Relaxed structures: Im-3m Ta(100) on Pnma GeSe(100)

8 cells of Ta(100) on 5 of GeSe(100), with [01-1] along [001]; the film is strained by +1.6% and −1.9% in the plane and +0.4% along its normal. The learned potential PET-MAD placed the film on the substrate, for up to three pairs of terminations. DFT then relaxed up to 6 Å on each side of the interface, with the rest of the substrate held and the rest of the film rigid, and the same atoms of each slab alone.

The interface (Ge50Se50Ta56), relaxed in r2SCAN+rVV10:
156
Lattice="0 4.5711 0 -18.9272 0 0 0 0 50.4" pbc="T T F"
Ge -16.094 2.819 6.986
Ge -12.308 2.819 6.986
Ge -8.523 2.819 6.986
Ge -4.737 2.819 6.986
Ge -0.952 2.819 6.986
Se -17.984 4.536 7.198
Se -14.198 4.536 7.198
Se -10.413 4.536 7.198
Se -6.628 4.536 7.198
Se -2.842 4.536 7.198
Se -16.09 2.262 9.459
Se -12.305 2.262 9.459
Se -8.519 2.262 9.459
Se -4.734 2.262 9.459
Se -0.948 2.262 9.459
Ge -17.983 0.552 9.674
Ge -14.198 0.552 9.674
Ge -10.412 0.552 9.674
Ge -6.627 0.552 9.674
Ge -2.841 0.552 9.674
Ge -16.088 4.04 12.502
Ge -12.303 4.04 12.502
Ge -8.517 4.04 12.502
Ge -4.732 4.04 12.502
Ge -0.946 4.04 12.502
Se -17.981 2.337 12.77
Se -14.195 2.337 12.77
Se -10.41 2.337 12.77
Se -6.625 2.337 12.77
Se -2.839 2.337 12.77
Se -16.088 0.052 14.998
Se -12.303 0.052 14.998
Se -8.517 0.052 14.998
Se -4.732 0.052 14.998
Se -0.946 0.052 14.998
Ge -17.981 1.754 15.266
Ge -14.195 1.754 15.266
Ge -10.41 1.754 15.266
Ge -6.625 1.754 15.266
Ge -2.839 1.754 15.266
Ge -16.088 2.817 17.954
Ge -12.303 2.817 17.954
Ge -8.517 2.817 17.954
Ge -4.732 2.817 17.954
Ge -0.946 2.817 17.954
Se -17.981 4.519 18.222
Se -14.195 4.519 18.222
Se -10.41 4.519 18.222
Se -6.625 4.519 18.222
Se -2.839 4.519 18.222
Se -16.088 2.234 20.45
Se -12.303 2.234 20.45
Se -8.517 2.234 20.45
Se -4.732 2.234 20.45
Se -0.946 2.234 20.45
Ge -17.981 0.531 20.718
Ge -14.195 0.531 20.718
Ge -10.41 0.531 20.718
Ge -6.625 0.531 20.718
Ge -2.839 0.531 20.718
Ge -16.088 4.04 23.406
Ge -12.303 4.04 23.406
Ge -8.517 4.04 23.406
Ge -4.732 4.04 23.406
Ge -0.946 4.04 23.406
Se -17.981 2.337 23.674
Se -14.195 2.337 23.674
Se -10.41 2.337 23.674
Se -6.625 2.337 23.674
Se -2.839 2.337 23.674
Se -16.088 0.052 25.903
Se -12.303 0.052 25.903
Se -8.517 0.052 25.903
Se -4.732 0.052 25.903
Se -0.946 0.052 25.903
Ge -17.981 1.754 26.17
Ge -14.195 1.754 26.17
Ge -10.41 1.754 26.17
Ge -6.625 1.754 26.17
Ge -2.839 1.754 26.17
Ge -12.301 3.159 28.251
Ge -16.139 3.284 28.393
Ge -8.466 3.288 28.395
Ge -4.707 3.311 28.437
Ge -0.975 3.309 28.436
Se -14.125 0.027 29.089
Se -10.481 0.032 29.088
Se -18.029 0.188 29.119
Se -6.577 0.195 29.121
Se -2.84 0.154 29.262
Se -15.966 2.096 31.055
Se -8.649 2.108 31.054
Ge -2.852 0.782 32.47
Se -12.315 0.932 32.474
Se -5.203 3.066 32.453
Se -0.5 3.067 32.453
Ge -17.129 0.708 32.571
Ge -7.503 0.709 32.571
Ge -14.602 3.309 32.561
Ge -10.028 3.308 32.56
Ta -5.173 0.81 33.704
Ta -0.53 0.81 33.705
Ta -14.681 0.936 33.743
Ta -9.95 0.935 33.745
Ta -17.054 3.069 33.699
Ta -7.576 3.07 33.698
Ta -2.851 3.075 33.677
Ta -12.315 3.156 33.737
Ta -17.055 0.83 35.395
Ta -7.575 0.831 35.396
Ta -2.851 0.809 35.384
Ta -12.315 0.885 35.399
Ta -5.214 3.099 35.386
Ta -0.488 3.099 35.386
Ta -14.699 3.17 35.402
Ta -9.93 3.17 35.402
Ta -5.211 0.824 37.011
Ta -0.491 0.824 37.011
Ta -14.683 0.861 37.025
Ta -9.947 0.861 37.025
Ta -17.056 3.125 37.026
Ta -7.574 3.125 37.027
Ta -2.851 3.105 37.027
Ta -12.315 3.152 37.029
Ta -17.047 0.842 38.66
Ta -12.315 0.842 38.66
Ta -7.583 0.842 38.66
Ta -2.851 0.842 38.66
Ta -14.681 3.128 38.66
Ta -9.949 3.128 38.66
Ta -5.217 3.128 38.66
Ta -0.485 3.128 38.66
Ta -14.683 0.841 40.341
Ta -9.951 0.841 40.341
Ta -5.219 0.841 40.341
Ta -0.488 0.841 40.341
Ta -17.049 3.127 40.341
Ta -12.317 3.127 40.341
Ta -7.585 3.127 40.341
Ta -2.853 3.127 40.341
Ta -17.053 0.84 42.01
Ta -12.321 0.84 42.01
Ta -7.589 0.84 42.01
Ta -2.858 0.84 42.01
Ta -14.687 3.126 42.01
Ta -9.955 3.126 42.01
Ta -5.223 3.126 42.01
Ta -0.492 3.126 42.01
Ta -14.689 0.84 43.456
Ta -9.957 0.84 43.456
Ta -5.225 0.84 43.456
Ta -0.493 0.84 43.456
Ta -17.055 3.126 43.456
Ta -12.323 3.126 43.456
Ta -7.591 3.126 43.456
Ta -2.859 3.126 43.456

The strained slab of Im-3m Ta(100) alone (Ta56), relaxed in r2SCAN+rVV10:
56
Lattice="0 4.5711 0 -18.9272 0 0 0 0 23.04" pbc="T T F"
Ta -14.677 0.837 6.694
Ta -9.945 0.837 6.694
Ta -5.214 0.837 6.694
Ta -0.482 0.837 6.694
Ta -17.043 3.123 6.694
Ta -12.311 3.123 6.694
Ta -7.579 3.123 6.694
Ta -2.848 3.123 6.694
Ta -17.043 0.837 8.163
Ta -12.311 0.837 8.163
Ta -7.579 0.837 8.163
Ta -2.847 0.837 8.163
Ta -14.677 3.123 8.163
Ta -9.945 3.123 8.163
Ta -5.213 3.123 8.163
Ta -0.481 3.123 8.163
Ta -14.677 0.837 9.814
Ta -9.945 0.837 9.814
Ta -5.213 0.837 9.814
Ta -0.481 0.837 9.814
Ta -17.043 3.123 9.814
Ta -12.311 3.123 9.814
Ta -7.579 3.123 9.814
Ta -2.847 3.123 9.814
Ta -17.043 0.837 11.516
Ta -12.311 0.837 11.516
Ta -7.579 0.837 11.516
Ta -2.847 0.837 11.516
Ta -14.677 3.122 11.516
Ta -9.945 3.122 11.516
Ta -5.213 3.122 11.516
Ta -0.481 3.122 11.516
Ta -14.679 0.836 13.197
Ta -9.947 0.836 13.197
Ta -5.215 0.836 13.197
Ta -0.483 0.836 13.197
Ta -17.045 3.122 13.197
Ta -12.313 3.122 13.197
Ta -7.581 3.122 13.197
Ta -2.849 3.122 13.197
Ta -17.049 0.835 14.866
Ta -12.317 0.835 14.866
Ta -7.585 0.835 14.866
Ta -2.853 0.835 14.866
Ta -14.683 3.12 14.866
Ta -9.951 3.12 14.866
Ta -5.219 3.12 14.866
Ta -0.487 3.12 14.866
Ta -14.684 0.835 16.312
Ta -9.953 0.835 16.312
Ta -5.221 0.835 16.312
Ta -0.489 0.835 16.312
Ta -17.05 3.121 16.312
Ta -12.319 3.121 16.312
Ta -7.587 3.121 16.312
Ta -2.855 3.121 16.312
